Relaxed structures: VFe4AlSi2

Biaxial strain was applied to VFe4AlSi2 in the (10-10) plane. Positive strain is tensile. Indices refer to the conventional cell of the ordered crystal (R-3m). On the cubic axes of the simpler crystal in which Al and V aren't told apart, (10-10) is of the type {211}. The atoms and the rest of the lattice relaxed, so that the only stress is the imposed one.

VFe4AlSi2 (R-3m), relaxed in HSE06 (our DFT code):
{"group": "R-3m", "cell": {"a": 3.899, "c": 19.15}, "sites": [["Al", "3b", 0, 0, 0.5], ["Fe", "6c", 0, 0, 0.1234], ["Fe", "6c", 0, 0, 0.3731], ["Si", "6c", 0, 0, 0.248], ["V", "3a", 0, 0, 0]]}

VFe4AlSi2 (R-3m), relaxed in vdW-DF3-opt2 (Quantum ESPRESSO):
{"group": "R-3m", "cell": {"a": 3.935, "c": 19.31}, "sites": [["Al", "3b", 0, 0, 0.5], ["Fe", "6c", 0, 0, 0.1236], ["Fe", "6c", 0, 0, 0.3732], ["Si", "6c", 0, 0, 0.2491], ["V", "3a", 0, 0, 0]]}

VFe4AlSi2 (R-3m), relaxed in r2SCAN+rVV10 (our DFT code):
{"group": "R-3m", "cell": {"a": 3.913, "c": 19.203}, "sites": [["Al", "3b", 0, 0, 0.5], ["Fe", "6c", 0, 0, 0.1236], ["Fe", "6c", 0, 0, 0.3732], ["Si", "6c", 0, 0, 0.2486], ["V", "3a", 0, 0, 0]]}

VFe4AlSi2 (R-3m), relaxed in HISS (our DFT code):
{"group": "R-3m", "cell": {"a": 3.876, "c": 19.044}, "sites": [["Al", "3b", 0, 0, 0.5], ["Fe", "6c", 0, 0, 0.1235], ["Fe", "6c", 0, 0, 0.3731], ["Si", "6c", 0, 0, 0.2477], ["V", "3a", 0, 0, 0]]}

VFe4AlSi2 (R-3m), -0.75% biaxial strain in the (10-10) plane, relaxed in HSE06 (our DFT code):
{"group": "C2/m", "cell": {"a": 6.781, "b": 3.869, "c": 6.725, "beta": 109.63}, "sites": [["Al", "2d", 0, 0.5, 0.5], ["Fe", "4i", 0.1237, 0, 0.3705], ["Fe", "4i", 0.127, 0.5, 0.8806], ["Si", "4i", 0.2479, 0, 0.744], ["V", "2a", 0, 0, 0]]}

VFe4AlSi2 (R-3m), -0.75% biaxial strain in the (10-10) plane, relaxed in PBEsol (our DFT code):
{"group": "C2/m", "cell": {"a": 6.818, "b": 3.888, "c": 6.749, "beta": 109.67}, "sites": [["Al", "2d", 0, 0.5, 0.5], ["Fe", "4i", 0.124, 0, 0.3709], ["Fe", "4i", 0.1267, 0.5, 0.8802], ["Si", "4i", 0.2489, 0, 0.7473], ["V", "2a", 0, 0, 0]]}

VFe4AlSi2 (R-3m), -0.75% biaxial strain in the (10-10) plane, relaxed in r2SCAN (our DFT code):
{"group": "C2/m", "cell": {"a": 6.82, "b": 3.891, "c": 6.759, "beta": 109.65}, "sites": [["Al", "2d", 0, 0.5, 0.5], ["Fe", "4i", 0.1239, 0, 0.3709], ["Fe", "4i", 0.1268, 0.5, 0.8803], ["Si", "4i", 0.2484, 0, 0.7456], ["V", "2a", 0, 0, 0]]}

VFe4AlSi2 (R-3m), -0.75% biaxial strain in the (10-10) plane, relaxed in r2SCAN+rVV10 (our DFT code):
{"group": "C2/m", "cell": {"a": 6.807, "b": 3.883, "c": 6.747, "beta": 109.65}, "sites": [["Al", "2d", 0, 0.5, 0.5], ["Fe", "4i", 0.1239, 0, 0.3709], ["Fe", "4i", 0.1268, 0.5, 0.8802], ["Si", "4i", 0.2484, 0, 0.7456], ["V", "2a", 0, 0, 0]]}

VFe4AlSi2 (R-3m), -0.75% biaxial strain in the (10-10) plane, relaxed in HISS (our DFT code):
{"group": "C2/m", "cell": {"a": 6.74, "b": 3.847, "c": 6.689, "beta": 109.62}, "sites": [["Al", "2d", 0, 0.5, 0.5], ["Fe", "4i", 0.1236, 0, 0.3706], ["Fe", "4i", 0.127, 0.5, 0.8806], ["Si", "4i", 0.2476, 0, 0.7431], ["V", "2a", 0, 0, 0]]}

VFe4AlSi2 (R-3m), -1.5% biaxial strain in the (10-10) plane, relaxed in HSE06 (our DFT code):
{"group": "C2/m", "cell": {"a": 6.81, "b": 3.84, "c": 6.682, "beta": 109.83}, "sites": [["Al", "2d", 0, 0.5, 0.5], ["Fe", "4i", 0.1239, 0, 0.3707], ["Fe", "4i", 0.1271, 0.5, 0.8806], ["Si", "4i", 0.2477, 0, 0.744], ["V", "2a", 0, 0, 0]]}

VFe4AlSi2 (R-3m), -1.5% biaxial strain in the (10-10) plane, relaxed in PBEsol (our DFT code):
{"group": "C2/m", "cell": {"a": 6.853, "b": 3.858, "c": 6.707, "beta": 109.89}, "sites": [["Al", "2d", 0, 0.5, 0.5], ["Fe", "4i", 0.1244, 0, 0.3711], ["Fe", "4i", 0.1267, 0.5, 0.8802], ["Si", "4i", 0.2487, 0, 0.7473], ["V", "2a", 0, 0, 0]]}

VFe4AlSi2 (R-3m), -1.5% biaxial strain in the (10-10) plane, relaxed in r2SCAN (our DFT code):
{"group": "C2/m", "cell": {"a": 6.852, "b": 3.861, "c": 6.717, "beta": 109.87}, "sites": [["Al", "2d", 0, 0.5, 0.5], ["Fe", "4i", 0.1242, 0, 0.3711], ["Fe", "4i", 0.1268, 0.5, 0.8802], ["Si", "4i", 0.2482, 0, 0.7456], ["V", "2a", 0, 0, 0]]}

VFe4AlSi2 (R-3m), -1.5% biaxial strain in the (10-10) plane, relaxed in r2SCAN+rVV10 (our DFT code):
{"group": "C2/m", "cell": {"a": 6.838, "b": 3.854, "c": 6.705, "beta": 109.87}, "sites": [["Al", "2d", 0, 0.5, 0.5], ["Fe", "4i", 0.1242, 0, 0.3711], ["Fe", "4i", 0.1268, 0.5, 0.8802], ["Si", "4i", 0.2482, 0, 0.7456], ["V", "2a", 0, 0, 0]]}

VFe4AlSi2 (R-3m), -1.5% biaxial strain in the (10-10) plane, relaxed in HISS (our DFT code):
{"group": "C2/m", "cell": {"a": 6.768, "b": 3.818, "c": 6.647, "beta": 109.82}, "sites": [["Al", "2d", 0, 0.5, 0.5], ["Fe", "4i", 0.1238, 0, 0.3708], ["Fe", "4i", 0.1271, 0.5, 0.8805], ["Si", "4i", 0.2474, 0, 0.7431], ["V", "2a", 0, 0, 0]]}

VFe4AlSi2 (R-3m), -2.25% biaxial strain in the (10-10) plane, relaxed in HSE06 (our DFT code):
{"group": "C2/m", "cell": {"a": 6.84, "b": 3.811, "c": 6.64, "beta": 110.03}, "sites": [["Al", "2d", 0, 0.5, 0.5], ["Fe", "4i", 0.1241, 0, 0.3709], ["Fe", "4i", 0.1271, 0.5, 0.8805], ["Si", "4i", 0.2476, 0, 0.744], ["V", "2a", 0, 0, 0]]}

VFe4AlSi2 (R-3m), -2.25% biaxial strain in the (10-10) plane, relaxed in PBEsol (our DFT code):
{"group": "C2/m", "cell": {"a": 6.889, "b": 3.829, "c": 6.666, "beta": 110.12}, "sites": [["Al", "2d", 0, 0.5, 0.5], ["Fe", "4i", 0.1248, 0, 0.3713], ["Fe", "4i", 0.1266, 0.5, 0.8801], ["Si", "4i", 0.2485, 0, 0.7473], ["V", "2a", 0, 0, 0]]}

VFe4AlSi2 (R-3m), -2.25% biaxial strain in the (10-10) plane, relaxed in r2SCAN (our DFT code):
{"group": "C2/m", "cell": {"a": 6.885, "b": 3.832, "c": 6.675, "beta": 110.09}, "sites": [["Al", "2d", 0, 0.5, 0.5], ["Fe", "4i", 0.1246, 0, 0.3713], ["Fe", "4i", 0.1268, 0.5, 0.8801], ["Si", "4i", 0.248, 0, 0.7456], ["V", "2a", 0, 0, 0]]}

VFe4AlSi2 (R-3m), -2.25% biaxial strain in the (10-10) plane, relaxed in vdW-DF3-opt2 (Quantum ESPRESSO):
{"group": "C2/m", "cell": {"a": 6.923, "b": 3.847, "c": 6.7, "beta": 110.1}, "sites": [["Al", "2d", 0, 0.5, 0.5], ["Fe", "4i", 0.1248, 0, 0.3714], ["Fe", "4i", 0.1267, 0.5, 0.8801], ["Si", "4i", 0.2485, 0, 0.7471], ["V", "2a", 0, 0, 0]]}

VFe4AlSi2 (R-3m), -2.25% biaxial strain in the (10-10) plane, relaxed in r2SCAN+rVV10 (our DFT code):
{"group": "C2/m", "cell": {"a": 6.871, "b": 3.825, "c": 6.663, "beta": 110.09}, "sites": [["Al", "2d", 0, 0.5, 0.5], ["Fe", "4i", 0.1245, 0, 0.3713], ["Fe", "4i", 0.1268, 0.5, 0.8801], ["Si", "4i", 0.248, 0, 0.7456], ["V", "2a", 0, 0, 0]]}

VFe4AlSi2 (R-3m), -2.25% biaxial strain in the (10-10) plane, relaxed in HISS (our DFT code):
{"group": "C2/m", "cell": {"a": 6.797, "b": 3.789, "c": 6.605, "beta": 110.02}, "sites": [["Al", "2d", 0, 0.5, 0.5], ["Fe", "4i", 0.124, 0, 0.3709], ["Fe", "4i", 0.1272, 0.5, 0.8804], ["Si", "4i", 0.2473, 0, 0.7431], ["V", "2a", 0, 0, 0]]}

VFe4AlSi2 (R-3m), -2.25% biaxial strain in the (10-10) plane, other dimensions held, relaxed in HSE06 (our DFT code):
{"group": "C2/m", "cell": {"a": 6.753, "b": 3.811, "c": 6.632, "beta": 109.84}, "sites": [["Al", "2d", 0, 0.5, 0.5], ["Fe", "4i", 0.1239, 0, 0.3709], ["Fe", "4i", 0.127, 0.5, 0.8803], ["Si", "4i", 0.2477, 0, 0.7438], ["V", "2a", 0, 0, 0]]}

VFe4AlSi2 (R-3m), -2.25% biaxial strain in the (10-10) plane, other dimensions held, relaxed in PBEsol (our DFT code):
{"group": "C2/m", "cell": {"a": 6.784, "b": 3.829, "c": 6.655, "beta": 109.87}, "sites": [["Al", "2d", 0, 0.5, 0.5], ["Fe", "4i", 0.1243, 0, 0.3713], ["Fe", "4i", 0.1266, 0.5, 0.8799], ["Si", "4i", 0.2486, 0, 0.7469], ["V", "2a", 0, 0, 0]]}

VFe4AlSi2 (R-3m), -2.25% biaxial strain in the (10-10) plane, other dimensions held, relaxed in r2SCAN (our DFT code):
{"group": "C2/m", "cell": {"a": 6.79, "b": 3.832, "c": 6.665, "beta": 109.85}, "sites": [["Al", "2d", 0, 0.5, 0.5], ["Fe", "4i", 0.1242, 0, 0.3713], ["Fe", "4i", 0.1267, 0.5, 0.88], ["Si", "4i", 0.2481, 0, 0.7453], ["V", "2a", 0, 0, 0]]}

VFe4AlSi2 (R-3m), -2.25% biaxial strain in the (10-10) plane, other dimensions held, relaxed in r2SCAN+rVV10 (our DFT code):
{"group": "C2/m", "cell": {"a": 6.777, "b": 3.825, "c": 6.653, "beta": 109.85}, "sites": [["Al", "2d", 0, 0.5, 0.5], ["Fe", "4i", 0.1242, 0, 0.3713], ["Fe", "4i", 0.1267, 0.5, 0.8799], ["Si", "4i", 0.2481, 0, 0.7453], ["V", "2a", 0, 0, 0]]}

VFe4AlSi2 (R-3m), -2.25% biaxial strain in the (10-10) plane, other dimensions held, relaxed in HISS (our DFT code):
{"group": "C2/m", "cell": {"a": 6.714, "b": 3.789, "c": 6.597, "beta": 109.83}, "sites": [["Al", "2d", 0, 0.5, 0.5], ["Fe", "4i", 0.1238, 0, 0.3709], ["Fe", "4i", 0.127, 0.5, 0.8803], ["Si", "4i", 0.2474, 0, 0.743], ["V", "2a", 0, 0, 0]]}
